Relaxed structures from a DFT study of an O dangling bond (backed by two Hf) near the interface of amorphous HfO2 on monolayer WSe2

They can include metastable forms and reference structures, such as a clean host or a free molecule. Learned potentials proposed many of the starting structures, and made any amorphous part.

A periodic cell (H7Hf50O104Se32W16, charge -1), relaxed in HSE06+D3(BJ):
209
Lattice="13.1978 0 0 0 11.4296 0 0 0 20.1295" pbc="T T T"
Se 2.019 0.665 1.636
Se 5.313 0.697 1.622
Se 8.658 0.674 1.566
Se 11.953 0.678 1.605
Se 0.388 3.528 1.599
Se 3.652 3.509 1.622
Se 6.975 3.531 1.557
Se 10.321 3.527 1.568
Se 2.019 6.401 1.614
Se 5.285 6.393 1.579
Se 8.639 6.415 1.555
Se 11.951 6.391 1.587
Se 0.388 9.252 1.61
Se 3.647 9.285 1.632
Se 7 9.273 1.589
Se 10.308 9.262 1.59
W 8.652 2.588 3.201
W 3.661 5.43 3.246
W 10.286 5.44 3.211
W 6.982 5.452 3.19
W 5.325 8.314 3.219
W 8.645 8.309 3.224
W 11.936 8.29 3.249
W 7.005 11.176 3.232
W 10.293 11.162 3.245
W 2.016 2.571 3.278
W 5.336 2.607 3.25
W 11.934 2.582 3.254
W 0.372 5.436 3.252
W 2.028 8.302 3.274
W 0.378 11.146 3.284
W 3.676 11.164 3.291
Se 7.026 3.563 4.843
Se 5.33 6.398 4.846
Se 2.023 0.671 4.945
Se 5.372 0.708 4.911
Se 8.646 0.702 4.883
Se 11.921 0.684 4.92
Se 0.365 3.545 4.917
Se 3.669 3.537 4.907
Se 10.269 3.55 4.878
Se 2.014 6.385 4.902
Se 8.627 6.393 4.856
Se 11.911 6.383 4.901
Se 0.372 9.234 4.928
Se 3.699 9.24 4.92
Se 6.989 9.255 4.873
Se 10.28 9.25 4.897
H 6.796 6.194 7.194
O 5.481 3.453 7.27
H 2.691 5.564 7.38
H 0.351 0.313 7.568
O 3.468 6.026 7.705
O 0.091 10.824 7.725
O 0.957 2.088 7.766
O 10.979 2.479 7.828
O 6.11 6.281 7.859
Hf 5.973 1.727 8.089
O 8.316 7.663 8.114
O 4.013 0.978 8.241
O 2.765 9.417 8.181
O 7.973 1.345 8.44
O 13.103 5.015 8.475
Hf 12.684 3.147 8.618
O 1.053 7.625 8.567
Hf 5.005 4.704 8.74
O 11.898 8.55 8.851
O 10.649 6.299 9.006
O 6.019 11.192 8.96
Hf 2.405 1.895 9.079
Hf 3.047 7.551 9.057
Hf 0.626 9.589 9.105
O 3.172 3.832 9.193
Hf 9.893 8.156 9.243
O 5.022 8.647 9.216
Hf 4.067 10.498 9.264
Hf 9.905 2.004 9.35
Hf 6.827 7.48 9.42
Hf 12.672 6.68 9.504
O 8.757 3.709 9.623
O 5.789 2.857 9.706
O 9.848 11.244 9.716
O 2.101 11.426 9.821
Hf 7.791 11.234 9.904
O 8.131 9.231 9.956
O 4.38 6.315 10.079
O 0.815 2.873 10.234
O 11.737 1.312 10.287
O 11.288 3.615 10.325
O 6.548 5.335 10.255
Hf 9.902 5.158 10.579
O 1.865 6.202 10.619
O 2.263 9.041 10.613
O 8.813 7.01 10.759
O 13.034 10.53 10.912
Hf 7.253 3.355 11.039
O 8.344 1.444 11.103
O 3.175 2.144 11.124
Hf 2.312 4.265 11.059
O 13.166 7.952 11.13
O 10.507 8.965 11.204
O 4.305 10.765 11.338
Hf 11.133 11.065 11.318
O 11.564 6.054 11.361
O 6.41 7.868 11.572
O 7.045 10.518 11.722
Hf 12.593 2.581 11.801
Hf 1.667 10.944 11.825
Hf 5.29 6.094 11.877
O 8.808 4.346 12.117
Hf 1.772 7.688 12.093
Hf 8.463 8.752 12.059
O 6.266 1.914 12.324
O 3.789 4.743 12.303
Hf 4.376 1.256 12.398
O 0.821 4.172 12.39
O 3.846 7.821 12.484
O 0.741 1.204 12.645
O 6.286 4.423 12.624
Hf 11.721 7.637 12.601
Hf 5.302 9.376 12.607
O 11.258 1.175 12.765
O 9.374 10.661 12.877
Hf 7.62 0.53 13.134
O 1.371 9.437 13.162
O 2.927 0.161 13.325
O 11.706 3.668 13.307
O 0.46 6.962 13.494
O 9.785 8.091 13.532
O 5.579 11.301 13.634
O 7.177 8.947 13.708
O 11.979 9.474 13.676
O 8.57 2.25 13.804
O 3.677 2.489 13.938
Hf 7.892 4.237 13.949
Hf 13.142 5 14.09
O 8.026 6.241 14.12
O 11.417 6.196 14.117
O 5.3 6.35 14.052
Hf 10.527 2.338 14.27
Hf 1.867 1.538 14.433
Hf 4.391 4.343 14.35
O 2.823 5.562 14.589
O 4.853 9.005 14.643
Hf 10.316 9.978 14.721
O 0.624 3.08 14.812
O 6.305 3.893 15.12
Hf 6.668 7.561 15.092
Hf 0.388 9.392 15.085
O 7.649 11.407 15.137
O 9.621 4.254 15.168
Hf 9.771 6.513 15.181
Hf 3.563 7.277 15.233
O 10.201 0.59 15.326
O 1.235 11.248 15.437
Hf 5.629 10.754 15.576
O 2.145 8.61 15.741
O 10.165 8.374 15.981
O 11.934 10.294 16.039
O 11.484 2.565 16.11
O 13.133 5.156 16.103
O 2.269 2.086 16.448
O 5.232 7.105 16.418
O 4.261 3.941 16.491
O 7.97 6.872 16.466
O 6.679 9.386 16.634
O 6.06 1.165 16.679
O 13.034 7.952 16.703
O 4.019 11.097 16.825
O 8.136 2.861 16.915
Hf 0.228 3.208 16.879
Hf 8.29 0.788 16.969
Hf 6.2 3.393 17.095
O 10.222 5.847 17.097
O 2.988 6.591 17.065
Hf 11.384 0.557 17.16
Hf 10.105 3.731 17.274
O 9.573 10.647 17.31
Hf 1.938 0.169 17.397
O 0.074 1.186 17.595
Hf 12.404 6.161 17.835
Hf 1.714 8.008 17.791
Hf 10.674 8.949 17.867
O 9.977 1.705 18.011
Hf 3.212 3.133 18.042
O 11.918 4.125 18.139
O 6.445 5.149 18.07
Hf 4.733 6.49 18.232
O 1.422 3.784 18.325
Hf 8.128 6.432 18.342
O 1.377 9.952 18.261
Hf 5.069 0.525 18.44
O 7.274 0.079 18.577
Hf 7.048 9.456 18.591
O 5.207 2.595 18.68
O 8.835 8.372 18.683
O 11.763 10.527 18.716
O 3.097 1.158 18.774
O 0.816 6.63 18.841
O 9.007 4.598 18.939
O 6.444 7.507 18.929
O 11.33 7.451 18.889
O 3.611 8.092 18.937
H 12.712 10.36 18.853
O 3.619 4.973 19.128
H 2.7 5.285 19.21
H 4.107 8.92 19.162
O 5.239 10.107 19.188
H 8.505 4.009 19.509

A periodic cell (H7Hf50O104Se32W16, net moment 1 μB), relaxed in HSE06+D3(BJ):
209
Lattice="13.1978 0 0 0 11.4296 0 0 0 20.1295" pbc="T T T"
Se 2.056 0.696 1.638
Se 5.35 0.727 1.626
Se 8.694 0.707 1.566
Se 11.99 0.709 1.604
Se 3.689 3.537 1.627
Se 0.423 3.56 1.601
Se 7.011 3.559 1.563
Se 10.356 3.558 1.573
Se 2.057 6.43 1.621
Se 5.324 6.422 1.59
Se 8.68 6.442 1.555
Se 11.991 6.419 1.593
Se 0.427 9.281 1.613
Se 3.683 9.319 1.634
Se 7.039 9.305 1.585
Se 10.346 9.291 1.588
W 8.687 2.618 3.207
W 7.03 5.478 3.196
W 10.324 5.472 3.215
W 8.684 8.338 3.222
W 5.364 8.354 3.218
W 7.045 11.207 3.233
W 10.33 11.193 3.244
W 2.05 2.601 3.281
W 5.373 2.639 3.256
W 11.971 2.612 3.255
W 0.408 5.464 3.258
W 3.696 5.456 3.252
W 2.068 8.335 3.278
W 11.973 8.32 3.25
W 0.414 11.177 3.285
W 3.712 11.195 3.296
Se 5.379 6.435 4.834
Se 2.057 0.702 4.947
Se 5.411 0.739 4.916
Se 8.686 0.731 4.886
Se 11.957 0.714 4.918
Se 0.399 3.573 4.921
Se 3.7 3.563 4.909
Se 7.063 3.592 4.854
Se 10.307 3.581 4.88
Se 2.048 6.416 4.903
Se 8.669 6.427 4.861
Se 11.948 6.415 4.904
Se 0.408 9.266 4.929
Se 3.738 9.273 4.924
Se 7.03 9.289 4.871
Se 10.318 9.281 4.896
H 6.12 6.46 7.003
H 2.896 5.735 7.121
O 5.422 3.446 7.262
H 0.335 0.337 7.55
O 3.563 6.087 7.717
O 0.085 10.851 7.732
O 0.936 2.117 7.764
O 10.961 2.479 7.816
O 6.261 6.176 7.913
Hf 5.945 1.716 8.043
O 8.2 7.974 8.072
O 3.976 0.988 8.234
O 2.727 9.419 8.203
O 7.953 1.325 8.409
O 13.041 5.042 8.483
Hf 12.653 3.166 8.61
O 1.02 7.634 8.586
Hf 5.009 4.676 8.758
O 11.877 8.604 8.876
O 5.979 11.199 8.939
O 10.567 6.386 8.954
Hf 2.379 1.923 9.073
Hf 3.014 7.55 9.082
Hf 0.625 9.618 9.105
O 3.158 3.858 9.21
O 4.993 8.664 9.194
Hf 9.874 1.993 9.324
Hf 9.921 8.246 9.293
Hf 4.028 10.528 9.261
Hf 12.619 6.705 9.489
Hf 6.655 7.466 9.483
O 8.728 3.693 9.594
O 5.788 2.835 9.68
O 9.816 11.156 9.692
O 2.074 0.017 9.829
O 8.003 9.177 9.806
Hf 7.763 11.228 9.854
O 4.46 6.391 10.067
O 0.778 2.878 10.232
O 11.666 1.308 10.291
O 11.252 3.629 10.31
O 6.522 5.299 10.282
Hf 9.839 5.169 10.537
O 1.934 6.223 10.625
O 2.231 9.064 10.635
O 8.754 7.03 10.707
O 12.99 10.53 10.919
Hf 7.237 3.323 11.031
O 8.354 1.417 11.063
O 3.156 2.158 11.126
Hf 2.282 4.26 11.075
O 13.141 7.918 11.142
O 10.448 8.958 11.194
O 11.485 6.082 11.316
O 4.32 10.761 11.322
Hf 11.092 11.073 11.333
O 6.373 7.846 11.581
O 7.083 10.465 11.686
Hf 12.552 2.594 11.798
Hf 1.615 10.96 11.831
Hf 5.261 6.054 11.918
O 8.778 4.363 12.085
Hf 1.749 7.698 12.105
Hf 8.432 8.709 12.075
O 6.262 1.861 12.272
O 3.759 4.739 12.311
Hf 4.362 1.243 12.381
O 0.782 4.198 12.384
O 3.82 7.816 12.493
O 6.252 4.369 12.632
Hf 11.7 7.612 12.627
Hf 5.269 9.361 12.619
O 0.714 1.224 12.651
O 11.233 1.184 12.765
O 9.369 10.641 12.883
Hf 7.624 0.5 13.113
O 1.328 9.45 13.167
O 2.908 0.154 13.305
O 11.705 3.665 13.325
O 0.44 6.964 13.512
O 9.74 8.045 13.506
O 5.58 11.277 13.618
O 7.142 8.917 13.703
O 11.922 9.452 13.678
O 8.55 2.238 13.76
O 3.68 2.47 13.936
Hf 7.872 4.22 13.938
Hf 13.143 4.996 14.123
O 7.995 6.221 14.114
O 11.405 6.171 14.114
O 5.273 6.325 14.064
Hf 10.505 2.348 14.275
Hf 1.864 1.534 14.439
Hf 4.381 4.316 14.387
O 2.802 5.533 14.615
O 4.815 8.989 14.652
O 0.639 3.091 14.828
Hf 10.261 9.995 14.765
O 6.306 3.882 15.13
Hf 6.649 7.54 15.111
Hf 0.355 9.405 15.067
O 7.671 11.359 15.106
O 9.601 4.228 15.153
Hf 9.749 6.482 15.179
O 10.182 0.615 15.327
Hf 3.529 7.251 15.262
O 1.244 11.232 15.429
Hf 5.635 10.731 15.569
O 2.047 8.533 15.754
O 10.175 8.337 15.947
O 11.935 10.32 16.002
O 11.486 2.564 16.114
O 13.12 5.163 16.139
O 2.281 2.068 16.448
O 5.214 7.08 16.428
O 4.269 3.915 16.497
O 7.967 6.844 16.458
O 6.684 9.353 16.613
O 6.082 1.122 16.665
O 12.892 8 16.832
O 4.024 11.071 16.817
Hf 8.313 0.75 16.945
O 8.147 2.825 16.905
Hf 0.232 3.198 16.896
Hf 6.222 3.386 17.11
O 10.21 5.807 17.091
O 2.976 6.585 17.098
Hf 11.396 0.549 17.158
O 9.619 10.584 17.21
Hf 10.097 3.698 17.287
Hf 1.957 0.152 17.395
O 0.087 1.175 17.59
Hf 1.686 7.993 17.826
Hf 10.787 8.888 17.818
Hf 12.378 6.113 17.902
O 9.976 1.661 18.014
Hf 3.226 3.11 18.052
O 6.455 5.138 18.071
O 11.91 4.081 18.169
O 1.436 3.768 18.333
Hf 8.165 6.426 18.343
Hf 4.743 6.487 18.256
O 1.388 9.944 18.272
Hf 5.091 0.497 18.431
O 7.318 0.042 18.557
O 8.866 8.36 18.627
Hf 7.083 9.429 18.575
O 5.228 2.568 18.674
O 11.78 10.506 18.697
O 3.118 1.134 18.769
O 9.009 4.573 18.945
O 0.804 6.61 18.875
O 11.263 7.378 18.934
O 6.468 7.491 18.932
H 12.729 10.371 18.863
O 3.601 8.087 18.95
O 3.641 4.953 19.131
H 2.721 5.262 19.22
H 4.099 8.914 19.17
O 5.267 10.089 19.177
H 8.504 4 19.53

A periodic cell (H7Hf50O104Se32W16, charge +1), relaxed in HSE06+D3(BJ):
209
Lattice="13.1978 0 0 0 11.4296 0 0 0 20.1295" pbc="T T T"
Se 2.098 0.65 1.628
Se 12.02 0.639 1.606
Se 5.393 0.677 1.642
Se 8.718 0.655 1.57
Se 0.452 3.51 1.618
Se 3.737 3.486 1.625
Se 7.053 3.508 1.575
Se 10.389 3.513 1.59
Se 2.111 6.382 1.606
Se 5.371 6.362 1.619
Se 8.704 6.394 1.567
Se 12.022 6.35 1.615
Se 0.452 9.233 1.608
Se 7.079 9.247 1.59
Se 10.375 9.236 1.607
Se 3.73 9.253 1.623
W 8.728 2.562 3.222
W 7.079 5.411 3.223
W 10.325 5.439 3.235
W 5.413 8.318 3.225
W 8.719 8.275 3.244
W 7.081 11.139 3.245
W 12.006 2.526 3.264
W 2.08 2.553 3.281
W 5.415 2.603 3.271
W 0.499 5.442 3.265
W 3.717 5.381 3.267
W 12.015 8.248 3.256
W 2.077 8.28 3.268
W 0.475 11.132 3.288
W 3.742 11.123 3.286
W 10.344 11.154 3.255
Se 5.411 6.375 4.837
Se 11.998 0.644 4.933
Se 5.434 0.676 4.909
Se 8.711 0.677 4.907
Se 0.438 3.522 4.915
Se 3.743 3.503 4.932
Se 7.101 3.53 4.884
Se 10.35 3.527 4.891
Se 2.103 6.384 4.929
Se 8.697 6.378 4.906
Se 11.993 6.354 4.912
Se 0.445 9.216 4.935
Se 3.763 9.214 4.909
Se 7.067 9.235 4.901
Se 10.36 9.229 4.903
Se 2.104 0.653 4.952
H 5.593 6.871 7.077
O 5.506 3.529 7.285
H 0.35 0.204 7.605
H 2.382 5.339 7.678
O 3.227 5.806 7.657
O 0.122 10.698 7.681
O 0.925 2.054 7.765
O 10.992 2.481 7.835
O 3.439 9.271 7.837
O 5.483 6.733 8.023
O 8.297 7.629 8.115
O 4.041 1.024 8.229
Hf 5.97 1.787 8.151
O 13.158 5.017 8.354
O 7.974 1.372 8.457
O 1.133 7.691 8.497
Hf 12.694 3.163 8.63
Hf 4.869 4.746 8.73
Hf 3.174 7.594 8.836
O 11.886 8.522 8.815
O 10.688 6.265 8.994
O 6.035 11.213 8.962
Hf 2.384 1.832 9.07
Hf 9.905 8.11 9.25
Hf 0.479 9.556 9.232
O 3.186 3.709 9.269
Hf 4.129 10.462 9.259
Hf 9.924 2.013 9.373
Hf 12.755 6.64 9.478
Hf 6.87 7.516 9.485
O 8.779 3.747 9.628
O 2.097 11.29 9.632
O 5.77 2.915 9.747
O 5.111 8.687 9.739
O 9.868 11.276 9.753
Hf 7.82 11.231 9.908
O 8.158 9.224 9.973
O 6.369 5.516 10.078
O 0.83 2.924 10.246
O 3.893 6.082 10.209
O 11.713 1.368 10.337
O 11.357 3.682 10.322
O 2.378 8.935 10.313
Hf 9.956 5.173 10.602
O 1.365 6.125 10.701
O 8.832 6.99 10.757
O 13.098 10.7 10.921
Hf 7.295 3.34 11.024
Hf 2.268 4.4 11.029
O 13.143 8.169 11.019
O 8.343 1.461 11.104
O 3.012 1.776 11.138
O 10.499 8.984 11.184
O 11.626 6.137 11.332
O 4.191 10.789 11.382
Hf 11.158 11.1 11.397
O 6.481 7.77 11.687
O 7.029 10.523 11.695
Hf 1.794 11.262 11.729
Hf 12.609 2.673 11.849
Hf 5.169 6.103 11.836
Hf 1.75 7.788 11.922
O 8.881 4.305 12.124
Hf 8.464 8.754 12.093
O 6.292 1.968 12.342
O 3.759 4.649 12.355
O 3.799 7.804 12.41
Hf 4.409 1.286 12.461
O 0.884 4.154 12.484
O 6.368 4.529 12.467
Hf 5.274 9.361 12.487
Hf 11.723 7.708 12.572
O 0.741 1.296 12.714
O 11.255 1.257 12.786
O 1.476 9.616 12.948
O 9.361 10.681 12.885
Hf 7.631 0.539 13.133
O 2.952 0.253 13.407
O 11.774 3.74 13.385
O 0.475 7.145 13.425
O 9.801 8.105 13.532
O 11.938 9.639 13.486
O 5.586 11.311 13.579
O 7.14 8.99 13.732
O 8.543 2.265 13.829
Hf 7.848 4.259 13.903
O 3.713 2.542 13.978
O 5.194 6.321 14.009
O 8.017 6.255 14.085
O 11.476 6.261 14.125
Hf 0.04 5.107 14.175
Hf 10.513 2.416 14.273
Hf 4.275 4.426 14.42
Hf 1.905 1.664 14.464
O 2.649 5.628 14.586
O 4.736 9.018 14.552
Hf 0.472 9.66 14.733
Hf 10.306 10.014 14.769
O 0.679 3.211 14.93
Hf 6.605 7.542 15.024
O 6.23 3.906 15.054
O 7.648 11.357 15.113
O 9.594 4.28 15.155
Hf 9.781 6.511 15.158
Hf 3.411 7.355 15.202
O 10.172 0.645 15.312
O 1.314 11.341 15.4
Hf 5.603 10.727 15.505
O 1.816 8.55 15.713
O 12.054 10.376 15.848
O 10.241 8.342 15.962
O 11.476 2.586 16.12
O 13.057 5.228 16.238
O 5.117 7.109 16.333
O 7.929 6.91 16.403
O 2.322 2.095 16.492
O 4.215 4.037 16.541
O 6.04 1.141 16.618
O 6.593 9.33 16.568
O 4.009 11.048 16.809
Hf 8.333 0.737 16.903
O 8.12 2.823 16.893
Hf 0.181 3.248 16.947
Hf 6.18 3.369 17.024
O 2.87 6.675 17.043
Hf 11.406 0.518 17.107
O 10.122 5.827 17.137
O 9.692 10.547 17.129
O 12.679 7.944 17.2
Hf 10.054 3.692 17.279
Hf 1.949 0.165 17.399
O 0.088 1.174 17.575
Hf 1.537 7.995 17.838
Hf 10.786 8.793 17.878
O 9.973 1.634 17.982
O 6.437 5.131 17.983
Hf 3.203 3.124 18.076
Hf 12.305 6.087 18.108
Hf 4.683 6.474 18.149
O 11.835 4.042 18.238
Hf 8.141 6.407 18.256
O 1.382 9.953 18.304
Hf 5.081 0.494 18.377
O 1.399 3.734 18.416
Hf 7.006 9.382 18.502
O 7.317 11.423 18.481
O 5.215 2.569 18.642
O 8.791 8.356 18.628
O 11.8 10.456 18.645
O 3.117 1.123 18.788
H 12.762 10.318 18.753
O 6.389 7.457 18.888
O 8.941 4.544 18.958
O 0.799 6.581 19.006
O 3.547 8.042 18.957
O 3.586 4.995 19.142
O 11.085 7.273 19.137
H 2.664 5.306 19.205
H 4.035 8.869 19.165
O 5.255 10.118 19.226
H 8.331 3.956 19.41
